Relaxed crystal structures

Y6CN2 (C2/m), relaxed in r2SCAN+rVV10:
{"group": "C2/m", "cell": {"a": 13.415, "b": 3.548, "c": 8.554, "beta": 106.98}, "sites": [["Y", "4i", 0.0372, 0, 0.2995], ["Y", "4i", 0.2966, 0, 0.3711], ["Y", "4i", 0.368, 0, 0.9626], ["C", "2a", 0, 0, 0], ["N", "4i", 0.3315, 0, 0.6621]]}

FeCo7 (Fm-3m), relaxed in r2SCAN+rVV10:
{"group": "Fm-3m", "cell": {"a": 7.027}, "sites": [["Fe", "4a", 0, 0, 0], ["Co", "4b", 0.5, 0.5, 0.5], ["Co", "24d", 0, 0.25, 0.25]]}

UNiSb2 (P4/nmm), relaxed in r2SCAN+rVV10:
{"group": "P4/nmm", "origin": 2, "cell": {"a": 4.362, "c": 9.221}, "sites": [["U", "2c", 0.25, 0.25, 0.2344], ["Ni", "2a", 0.75, 0.25, 0], ["Sb", "2b", 0.75, 0.25, 0.5], ["Sb", "2c", 0.25, 0.25, 0.8532]]}

Sb (Pm-3m), no spin, relaxed in r2SCAN+rVV10:
{"group": "Pm-3m", "cell": {"a": 3.072}, "sites": [["Sb", "1a", 0, 0, 0]]}

Mn2FeSn3 (Cmmm), relaxed in r2SCAN+rVV10:
{"group": "Cmmm", "cell": {"a": 5.4, "b": 9.311, "c": 4.54}, "sites": [["Mn", "4e", 0.25, 0.25, 0], ["Fe", "2a", 0, 0, 0], ["Sn", "2b", 0.5, 0, 0], ["Sn", "4j", 0, 0.1644, 0.5]]}

YTiSi (P4/nmm), relaxed in r2SCAN+rVV10:
{"group": "P4/nmm", "origin": 2, "cell": {"a": 4.009, "c": 7.661}, "sites": [["Y", "2c", 0.25, 0.25, 0.349], ["Ti", "2a", 0.75, 0.25, 0], ["Si", "2c", 0.25, 0.25, 0.7645]]}

YTiSi (P4/nmm), no spin, relaxed in r2SCAN+rVV10:
{"group": "P4/nmm", "origin": 2, "cell": {"a": 4.035, "c": 7.532}, "sites": [["Y", "2c", 0.25, 0.25, 0.3445], ["Ti", "2a", 0.75, 0.25, 0], ["Si", "2c", 0.25, 0.25, 0.7638]]}

Mn7ZnN2 (P4/mmm), relaxed in r2SCAN+rVV10:
{"group": "P4/mmm", "cell": {"a": 3.95, "c": 7.689}, "sites": [["Mn", "1a", 0, 0, 0], ["Mn", "1b", 0, 0, 0.5], ["Mn", "1c", 0.5, 0.5, 0], ["Mn", "4i", 0, 0.5, 0.237], ["Zn", "1d", 0.5, 0.5, 0.5], ["N", "2g", 0, 0, 0.2472]]}

Mn7ZnN2 (P4/mmm), relaxed in optB86b-vdW:
{"group": "P4/mmm", "cell": {"a": 3.715, "c": 7.661}, "sites": [["Mn", "1a", 0, 0, 0], ["Mn", "1b", 0, 0, 0.5], ["Mn", "1c", 0.5, 0.5, 0], ["Mn", "4i", 0, 0.5, 0.2288], ["Zn", "1d", 0.5, 0.5, 0.5], ["N", "2g", 0, 0, 0.2509]]}

YTiSi (P4/nmm), relaxed in optB86b-vdW:
{"group": "P4/nmm", "origin": 2, "cell": {"a": 4.016, "c": 7.544}, "sites": [["Y", "2c", 0.25, 0.25, 0.3432], ["Ti", "2a", 0.75, 0.25, 0], ["Si", "2c", 0.25, 0.25, 0.7618]]}

FeCo7 (Im-3m), relaxed in r2SCAN+rVV10:
{"group": "Im-3m", "cell": {"a": 5.596}, "sites": [["Fe", "2a", 0, 0, 0], ["Co", "6b", 0, 0.5, 0.5], ["Co", "8c", 0.25, 0.25, 0.25]]}
